Relaxed structures from a DFT study of Sc on Al's site at the antiphase boundary on (111) in Al3Sc (Pm-3m); with a shift of 1/2[1-10]

They can include metastable forms, forms that only their symmetry keeps from distorting, and reference structures, such as a clean host or a free molecule. Many lattices were held, and may come from another functional. Learned potentials proposed many of the starting structures, and made any amorphous part.

A periodic cell with the fault and a point defect at one site (89 Al and 31 Sc atoms), relaxed in r2SCAN:
120
Lattice="8.668 -5.0045 0 0 10.0089 0 -1.3233 -0.764 23.8089" pbc="T T T"
Sc 5.72 -3.373 1.195
Al 1.387 -0.871 1.2
Al 4.276 -0.871 1.2
Al 7.166 -0.872 1.198
Al -0.058 1.631 1.2
Sc 2.832 1.632 1.198
Al 5.721 1.631 1.2
Al 1.387 4.134 1.199
Al 4.277 4.134 1.199
Al 7.165 4.134 1.201
Sc -0.058 6.636 1.194
Al 2.83 6.636 1.202
Sc 2.833 -1.705 3.548
Sc -0.059 3.299 3.544
Sc 5.721 3.297 3.547
Al 7.159 -4.206 3.563
Al 5.721 -1.71 3.56
Al 1.388 0.799 3.559
Al 4.274 0.798 3.563
Al 7.17 0.799 3.558
Al 2.83 3.299 3.561
Al 1.382 5.806 3.562
Al 4.279 5.802 3.56
Al -0.058 8.302 3.561
Al 4.28 -2.536 5.914
Al 7.176 -2.535 5.917
Sc -0.056 -0.036 5.93
Al 2.837 -0.042 5.917
Sc 5.73 -0.042 5.919
Al 1.383 2.473 5.903
Al 4.293 2.471 5.917
Al 7.167 2.467 5.915
Al -0.053 4.967 5.915
Sc 2.834 4.973 5.931
Al 5.724 4.966 5.913
Al 1.399 7.478 5.919
Sc 5.725 -3.384 8.29
Al 1.387 -0.86 8.291
Al 4.286 -0.856 8.292
Al 7.153 -0.857 8.291
Al -0.066 1.631 8.291
Al 5.72 1.636 8.286
Sc 2.799 1.656 8.255
Al 4.266 4.139 8.287
Al 7.182 4.139 8.274
Al 1.399 4.157 8.28
Sc -0.041 6.647 8.288
Al 2.837 6.643 8.281
Sc 2.83 -1.732 10.581
Sc -0.031 3.322 10.559
Sc 5.769 3.368 10.564
Al 1.356 0.779 10.713
Al 7.22 0.83 10.731
Al 4.29 5.822 10.714
Al 7.197 -4.173 10.767
Al 5.761 -1.728 10.784
Sc 4.286 0.837 10.793
Al 2.871 3.376 10.769
Al 1.408 5.81 10.763
Al -0.039 8.327 10.765
Al 4.371 -2.45 13.078
Al 2.889 0.027 13.143
Al 1.495 2.527 13.063
Al 7.228 2.52 13.073
Al 0.021 5.024 13.088
Al 5.825 5.041 13.081
Al 2.917 5.06 13.115
Al 0.036 0.014 13.155
Al 5.831 0.026 13.167
Sc 7.285 -2.494 13.291
Sc 4.36 2.559 13.319
Sc 1.458 7.525 13.287
Sc 1.5 4.2 15.536
Al 5.822 -3.317 15.568
Al 1.497 -0.799 15.565
Sc 4.387 -0.819 15.591
Al 7.279 -0.801 15.563
Al 0.067 1.688 15.564
Al 2.936 1.684 15.583
Al 5.837 1.685 15.57
Al 4.389 4.217 15.582
Sc 7.27 4.196 15.555
Al 0.034 6.692 15.567
Al 2.947 6.7 15.563
Al 7.281 -4.136 17.93
Al 2.935 -1.644 17.934
Al 5.84 -1.64 17.94
Sc 1.502 0.862 17.927
Al 4.392 0.869 17.939
Sc 7.281 0.862 17.922
Al 0.054 3.362 17.926
Al 2.946 3.37 17.933
Al 5.825 3.362 17.93
Al 1.501 5.872 17.926
Sc 4.392 5.874 17.923
Al 0.053 8.37 17.934
Al 4.395 -2.468 20.29
Sc 7.287 -2.468 20.303
Al 0.057 0.031 20.291
Al 2.955 0.031 20.289
Al 5.837 0.031 20.292
Al 1.507 2.54 20.286
Sc 4.396 2.536 20.304
Al 7.284 2.538 20.287
Al 0.066 5.036 20.284
Al 2.946 5.035 20.287
Al 5.844 5.035 20.285
Sc 1.504 7.54 20.301
Al 5.841 -3.303 22.649
Al 1.507 -0.8 22.648
Al 7.286 -0.802 22.648
Al 0.061 1.702 22.649
Al 2.951 1.701 22.649
Al 4.395 4.204 22.649
Al 0.062 6.706 22.649
Al 2.951 6.707 22.649
Sc 4.396 -0.801 22.654
Al 5.839 1.702 22.65
Sc 1.506 4.204 22.651
Sc 7.285 4.204 22.652

A periodic cell with the fault and a point defect at one site (89 Al and 31 Sc atoms), relaxed in r2SCAN:
120
Lattice="8.668 -5.0045 0 0 10.0089 0 -1.3233 -0.764 23.8089" pbc="T T T"
Sc 5.715 -3.373 1.196
Al 1.38 -0.871 1.2
Al 4.27 -0.87 1.199
Al 7.161 -0.872 1.2
Al -0.064 1.631 1.2
Sc 2.826 1.631 1.198
Al 5.715 1.631 1.198
Al 1.381 4.133 1.199
Al 4.27 4.134 1.198
Al 7.159 4.134 1.199
Sc -0.064 6.636 1.196
Al 2.825 6.637 1.2
Sc 5.715 3.299 3.546
Al 7.157 -4.207 3.565
Sc 2.824 -1.703 3.551
Al 5.716 -1.71 3.566
Al 1.383 0.799 3.565
Al 4.269 0.797 3.564
Al 7.166 0.799 3.562
Sc -0.063 3.298 3.551
Al 2.825 3.298 3.564
Al 1.377 5.805 3.566
Al 4.275 5.806 3.562
Al -0.065 8.302 3.565
Al 4.275 -2.538 5.915
Al 7.175 -2.534 5.926
Sc -0.062 -0.036 5.935
Al 2.827 -0.041 5.929
Sc 5.718 -0.036 5.93
Al 1.378 2.469 5.929
Al 4.287 2.475 5.918
Al 7.163 2.469 5.919
Al -0.061 4.971 5.915
Sc 2.828 4.97 5.93
Al 5.72 4.969 5.919
Al 1.393 7.481 5.926
Sc 5.716 -3.363 8.293
Al 4.288 -0.857 8.285
Al 7.158 -0.866 8.28
Al 1.378 -0.848 8.336
Al -0.045 1.618 8.336
Al 5.731 1.634 8.288
Sc 2.862 1.653 8.272
Al 1.402 4.142 8.285
Al 4.281 4.147 8.288
Al 7.19 4.151 8.292
Sc -0.054 6.631 8.293
Al 2.829 6.632 8.28
Sc 2.896 -1.757 10.571
Sc 5.751 3.32 10.563
Sc -0.074 3.387 10.571
Al 4.346 0.773 10.746
Al 7.17 0.836 10.704
Al 2.842 3.377 10.746
Al 4.309 5.791 10.704
Al 7.177 -4.169 10.78
Al 5.751 -1.691 10.766
Al 1.411 5.826 10.766
Al -0.023 8.3 10.78
Sc 1.433 0.827 10.929
Al 4.39 -2.512 13.089
Al 2.972 -0.022 13.135
Al 5.85 0.015 13.117
Al 7.243 2.522 13.093
Al 1.467 2.585 13.135
Al 5.805 5.012 13.093
Al 0.02 5.058 13.089
Al 2.938 5.059 13.117
Al 0.025 0.014 13.234
Sc 4.333 2.501 13.24
Sc 7.296 -2.502 13.273
Sc 1.481 7.57 13.273
Al 5.817 -3.315 15.549
Sc 4.395 -0.806 15.546
Al 5.839 1.698 15.54
Sc 1.499 4.209 15.546
Al 4.39 4.207 15.54
Al 0.038 6.695 15.549
Al 1.505 -0.799 15.58
Al 7.278 -0.794 15.55
Al 0.061 1.703 15.58
Al 2.935 1.694 15.57
Sc 7.276 4.201 15.559
Al 2.951 6.7 15.55
Al 7.28 -4.135 17.926
Al 2.941 -1.641 17.922
Al 5.837 -1.636 17.919
Sc 1.505 0.869 17.933
Al 4.392 0.869 17.922
Sc 7.28 0.868 17.911
Al 0.049 3.367 17.922
Al 2.948 3.369 17.922
Al 5.825 3.363 17.912
Al 1.502 5.873 17.919
Sc 4.392 5.871 17.911
Al 0.059 8.372 17.926
Al 4.393 -2.467 20.279
Sc 7.282 -2.468 20.294
Al 0.055 0.032 20.287
Al 2.952 0.032 20.283
Al 5.835 0.032 20.281
Al 1.504 2.54 20.283
Sc 4.392 2.536 20.292
Al 7.281 2.538 20.281
Al 0.06 5.038 20.279
Al 2.946 5.037 20.281
Al 5.839 5.037 20.281
Sc 1.503 7.54 20.294
Al 5.835 -3.304 22.645
Al 1.502 -0.802 22.647
Sc 4.392 -0.802 22.647
Al 7.281 -0.801 22.645
Al 0.057 1.702 22.647
Al 2.947 1.702 22.646
Al 5.835 1.701 22.645
Sc 1.501 4.205 22.647
Al 4.39 4.203 22.645
Sc 7.28 4.203 22.648
Al 0.056 6.706 22.645
Al 2.947 6.706 22.645

A periodic cell with the fault and a point defect at one site (89 Al and 31 Sc atoms), relaxed in r2SCAN:
120
Lattice="8.668 -5.0045 0 0 10.0089 0 -1.3233 -0.764 23.8089" pbc="T T T"
Sc 5.714 -3.369 1.19
Al 1.378 -0.866 1.192
Al 4.268 -0.867 1.195
Al 7.157 -0.867 1.192
Al -0.066 1.636 1.193
Sc 2.823 1.633 1.191
Al 5.712 1.636 1.196
Sc 8.6 1.637 1.188
Al 1.376 4.138 1.192
Al 4.268 4.137 1.195
Al 7.157 4.139 1.197
Al 2.822 6.644 1.192
Sc 2.819 -1.697 3.543
Sc -0.071 3.302 3.543
Al 2.821 3.299 3.55
Sc 5.707 3.306 3.547
Al 1.36 5.817 3.538
Al 4.271 5.81 3.547
Al 7.145 -4.199 3.564
Al 5.709 -1.698 3.554
Al 1.375 0.802 3.551
Al 4.257 0.811 3.567
Al 7.149 0.807 3.553
Al -0.074 8.31 3.556
Al 4.269 -2.534 5.912
Al 7.163 -2.523 5.918
Sc -0.066 -0.021 5.926
Al 2.819 -0.027 5.915
Sc 5.706 -0.035 5.929
Al 1.383 2.474 5.91
Al 4.269 2.496 5.947
Al 7.143 2.481 5.922
Al -0.089 4.983 5.907
Sc 2.776 5.002 5.866
Al 5.698 4.976 5.944
Al 1.366 7.499 5.909
Al 1.316 4.132 8.221
Al 2.801 6.724 8.228
Sc 5.747 -3.286 8.314
Al 1.351 -0.863 8.294
Al 4.283 -0.834 8.284
Al 7.157 -0.835 8.294
Al -0.072 1.632 8.287
Sc 2.786 1.595 8.315
Al 5.7 1.646 8.307
Al 7.158 4.16 8.306
Sc -0.07 6.651 8.296
Sc 4.177 4.232 8.425
Sc 2.866 -1.68 10.56
Sc -0.026 3.301 10.565
Al 1.401 0.796 10.74
Al 7.198 0.79 10.724
Sc 5.778 3.28 10.657
Al 7.209 -4.21 10.774
Al 5.753 -1.671 10.784
Al 4.312 0.819 10.783
Al 2.879 3.288 10.85
Al 1.443 5.797 10.755
Al 4.33 5.837 10.843
Al -0.017 8.308 10.773
Al 4.385 -2.476 13.099
Al 0.068 0.01 13.134
Al 2.943 0.002 13.09
Al 5.843 0.008 13.132
Al 1.497 2.515 13.099
Al 7.288 2.491 13.103
Al 0.067 5.001 13.077
Al 5.832 5.006 13.116
Al 2.953 4.996 13.18
Sc 7.281 -2.495 13.277
Sc 4.4 2.496 13.323
Sc 1.508 7.507 13.265
Al 1.515 -0.808 15.549
Al 5.831 -3.319 15.557
Sc 4.401 -0.808 15.556
Al 7.295 -0.804 15.551
Al 0.073 1.688 15.558
Al 2.943 1.678 15.573
Al 5.858 1.685 15.573
Sc 1.512 4.189 15.561
Al 4.403 4.203 15.572
Sc 7.29 4.193 15.55
Al 0.058 6.686 15.551
Al 2.965 6.693 15.555
Al 7.288 -4.142 17.924
Al 2.946 -1.646 17.922
Al 5.846 -1.64 17.926
Sc 1.51 0.86 17.913
Al 4.402 0.862 17.932
Sc 7.294 0.861 17.912
Al 0.056 3.357 17.922
Al 2.958 3.363 17.932
Al 5.838 3.361 17.927
Al 1.512 5.869 17.926
Sc 4.401 5.87 17.916
Al 0.069 8.367 17.923
Al 4.398 -2.465 20.28
Sc 7.288 -2.469 20.294
Al 0.061 0.03 20.283
Al 2.957 0.031 20.279
Al 5.84 0.031 20.281
Al 1.51 2.538 20.279
Sc 4.399 2.535 20.298
Al 7.289 2.538 20.278
Al 0.068 5.035 20.278
Al 2.951 5.035 20.283
Al 5.847 5.034 20.28
Sc 1.509 7.54 20.294
Al 5.838 -3.3 22.644
Al 1.503 -0.8 22.643
Sc 4.393 -0.798 22.643
Al 7.283 -0.8 22.642
Al 0.057 1.703 22.643
Al 2.948 1.702 22.643
Al 5.837 1.703 22.643
Sc 1.503 4.205 22.645
Al 4.393 4.205 22.643
Sc 7.281 4.205 22.643
Al 0.06 6.708 22.641
Al 2.948 6.71 22.642

A periodic cell with the fault and a point defect at one site (89 Al and 31 Sc atoms, net moment 0.4 μB), relaxed in r2SCAN:
120
Lattice="8.668 -5.0045 0 0 10.0089 0 -1.3233 -0.764 23.8089" pbc="T T T"
Sc 5.753 -3.307 1.203
Al 4.272 -0.869 1.204
Al 7.172 -0.853 1.204
Al -0.062 1.633 1.203
Sc 2.792 1.568 1.201
Al 5.716 1.616 1.217
Al 1.362 4.126 1.193
Sc 4.268 4.138 1.206
Al 7.178 4.145 1.217
Sc -0.062 6.638 1.202
Al 2.826 6.659 1.191
Al 1.374 9.123 1.204
Al 7.146 -4.208 3.58
Sc 2.829 -1.693 3.567
Al 5.716 -1.703 3.591
Al 1.38 0.797 3.587
Al 4.267 0.809 3.578
Al 7.175 0.789 3.578
Sc -0.074 3.291 3.568
Al 2.826 3.282 3.594
Sc 5.758 3.276 3.629
Al 1.394 5.795 3.571
Al 4.289 5.811 3.591
Al -0.048 8.295 3.581
Al 4.273 -2.537 5.939
Al 2.825 -0.04 5.946
Al 1.382 2.467 5.94
Al -0.061 4.966 5.942
Al 1.395 7.478 5.947
Al 7.171 -2.529 5.95
Sc -0.064 -0.035 5.953
Sc 5.714 -0.034 5.954
Al 4.273 2.472 5.959
Al 7.173 2.46 5.958
Sc 2.823 4.972 5.965
Al 5.714 4.976 5.955
Sc 5.718 -3.369 8.321
Al 1.38 -0.868 8.311
Al 4.289 -0.859 8.311
Al 7.157 -0.868 8.311
Al -0.064 1.626 8.312
Sc 2.827 1.634 8.319
Al 5.717 1.622 8.315
Al 1.398 4.145 8.31
Al 4.264 4.139 8.317
Al 7.182 4.145 8.311
Sc -0.059 6.638 8.322
Al 2.826 6.632 8.314
Sc 2.85 -1.693 10.585
Sc -0.04 3.312 10.583
Sc 5.739 3.313 10.581
Al 1.395 0.804 10.729
Al 7.174 0.804 10.731
Al 4.285 5.81 10.732
Al 7.186 -4.191 10.779
Al 5.743 -1.691 10.776
Al 4.297 0.813 10.779
Al 2.853 3.313 10.779
Al 1.405 5.818 10.777
Al -0.037 8.319 10.778
Al 4.371 -2.48 13.078
Al 0.048 0.029 13.126
Al 2.928 0.021 13.078
Al 5.827 0.028 13.125
Al 1.482 2.524 13.078
Al 7.26 2.527 13.079
Al 0.038 5.024 13.077
Al 2.939 5.034 13.126
Al 5.817 5.025 13.08
Sc 7.263 -2.479 13.275
Sc 4.374 2.525 13.275
Sc 1.483 7.531 13.275
Al 5.824 -3.309 15.548
Al 1.507 -0.792 15.545
Sc 4.394 -0.8 15.535
Al 7.286 -0.793 15.545
Al 0.068 1.7 15.544
Al 2.934 1.693 15.545
Al 5.848 1.701 15.543
Sc 1.505 4.204 15.536
Al 4.397 4.215 15.542
Sc 7.284 4.206 15.536
Al 0.046 6.698 15.547
Al 2.957 6.704 15.542
Al 7.287 -4.131 17.912
Al 2.941 -1.64 17.908
Al 5.84 -1.634 17.912
Sc 1.51 0.867 17.897
Al 4.396 0.868 17.912
Sc 7.284 0.871 17.896
Al 0.05 3.366 17.905
Al 2.954 3.37 17.909
Al 5.835 3.368 17.908
Al 1.505 5.877 17.91
Sc 4.399 5.874 17.898
Al 0.062 8.377 17.913
Al 0.055 5.045 20.249
Al 4.401 -2.462 20.264
Sc 7.291 -2.466 20.286
Al 0.062 0.032 20.267
Al 2.955 0.034 20.27
Al 5.836 0.033 20.27
Al 1.511 2.535 20.256
Sc 4.402 2.536 20.276
Al 7.286 2.545 20.267
Al 2.957 5.039 20.259
Al 5.846 5.041 20.27
Sc 1.51 7.54 20.286
Al 5.845 -3.299 22.631
Al 1.506 -0.805 22.63
Sc 4.392 -0.812 22.64
Al 7.268 -0.795 22.64
Al 0.07 1.707 22.643
Al 2.936 1.695 22.629
Sc 1.463 4.23 22.576
Al 4.395 4.221 22.629
Sc 7.294 4.214 22.638
Al 0.049 6.719 22.639
Al 2.95 6.698 22.643
Al 5.823 1.714 22.65

A periodic cell with the fault and a point defect at one site (89 Al and 31 Sc atoms, net moment 0.3 μB), relaxed in r2SCAN:
120
Lattice="8.668 -5.0045 0 0 10.0089 0 -1.3233 -0.764 23.8089" pbc="T T T"
Sc 5.682 -3.307 1.201
Al 1.405 -0.879 1.191
Al 4.264 -0.853 1.205
Al 7.164 -0.869 1.203
Sc 2.83 1.634 1.201
Al 5.719 1.613 1.216
Al -0.059 1.656 1.191
Al 1.394 4.119 1.205
Al 4.257 4.146 1.216
Sc 7.166 4.137 1.208
Sc -0.023 6.575 1.201
Al 2.83 6.638 1.203
Al 7.143 -4.198 3.596
Sc 2.835 -1.714 3.568
Al 5.716 -1.703 3.591
Al 1.37 0.791 3.568
Al 4.257 0.788 3.581
Al 7.165 0.812 3.575
Sc -0.066 3.312 3.568
Al 2.811 3.292 3.581
Sc 5.674 3.276 3.628
Al 1.383 5.802 3.591
Al 4.286 5.8 3.575
Al -0.064 8.285 3.596
Al 4.273 -2.534 5.946
Al 7.169 -2.531 5.943
Al 2.828 -0.039 5.941
Al 1.38 2.468 5.941
Al -0.058 4.967 5.946
Al 1.393 7.474 5.943
Sc -0.057 -0.033 5.964
Sc 5.719 -0.034 5.955
Al 4.27 2.465 5.964
Al 7.17 2.467 5.955
Sc 2.83 4.969 5.955
Al 5.721 4.976 5.955
Sc 5.721 -3.369 8.321
Al 1.38 -0.866 8.313
Al 4.289 -0.862 8.31
Al 7.156 -0.865 8.313
Al -0.06 1.628 8.313
Sc 2.829 1.633 8.32
Al 5.716 1.622 8.316
Al 1.398 4.145 8.31
Al 4.263 4.139 8.316
Al 7.181 4.146 8.316
Sc -0.057 6.639 8.321
Al 2.829 6.63 8.313
Sc 2.847 -1.693 10.585
Sc -0.043 3.312 10.585
Sc 5.738 3.313 10.583
Al 1.395 0.806 10.727
Al 7.173 0.806 10.733
Al 4.285 5.809 10.733
Al 7.185 -4.191 10.779
Al 5.74 -1.692 10.777
Al 4.296 0.813 10.778
Al 2.852 3.314 10.778
Al 1.405 5.817 10.777
Al -0.037 8.318 10.779
Al 4.371 -2.481 13.078
Al 0.047 0.027 13.122
Al 2.926 0.021 13.078
Al 5.827 0.029 13.126
Al 1.481 2.524 13.078
Al 7.259 2.524 13.079
Al 0.037 5.026 13.078
Al 2.938 5.032 13.126
Al 5.816 5.025 13.079
Sc 7.263 -2.478 13.276
Sc 4.373 2.525 13.277
Sc 1.485 7.529 13.276
Al 5.824 -3.313 15.546
Al 1.506 -0.794 15.544
Sc 4.395 -0.8 15.533
Al 7.286 -0.793 15.545
Al 0.066 1.701 15.544
Al 2.932 1.693 15.546
Al 5.846 1.7 15.544
Sc 1.504 4.206 15.533
Al 4.395 4.213 15.544
Sc 7.281 4.204 15.537
Al 0.043 6.7 15.546
Al 2.956 6.706 15.545
Al 7.285 -4.131 17.909
Al 2.943 -1.639 17.907
Al 5.841 -1.636 17.912
Sc 1.508 0.871 17.896
Al 4.394 0.867 17.911
Sc 7.283 0.867 17.897
Al 0.052 3.368 17.907
Al 2.948 3.372 17.911
Al 5.829 3.365 17.904
Al 1.504 5.877 17.912
Sc 4.393 5.874 17.897
Al 0.065 8.375 17.909
Al 4.394 -2.462 20.264
Sc 7.286 -2.468 20.285
Al 0.072 0.042 20.253
Al 2.958 0.034 20.267
Al 5.84 0.033 20.274
Al 1.509 2.545 20.267
Sc 4.392 2.536 20.276
Al 7.283 2.536 20.256
Al 0.065 5.037 20.264
Al 2.949 5.041 20.274
Al 5.838 5.039 20.256
Sc 1.506 7.543 20.285
Al 5.84 -3.311 22.642
Al 1.522 -0.794 22.639
Sc 4.398 -0.812 22.639
Al 7.284 -0.805 22.63
Al 0.073 1.715 22.639
Al 2.966 1.712 22.649
Al 5.853 1.696 22.629
Sc 1.496 4.215 22.639
Al 4.396 4.221 22.629
Sc 7.327 4.23 22.578
Al 0.053 6.713 22.642
Al 2.945 6.711 22.63
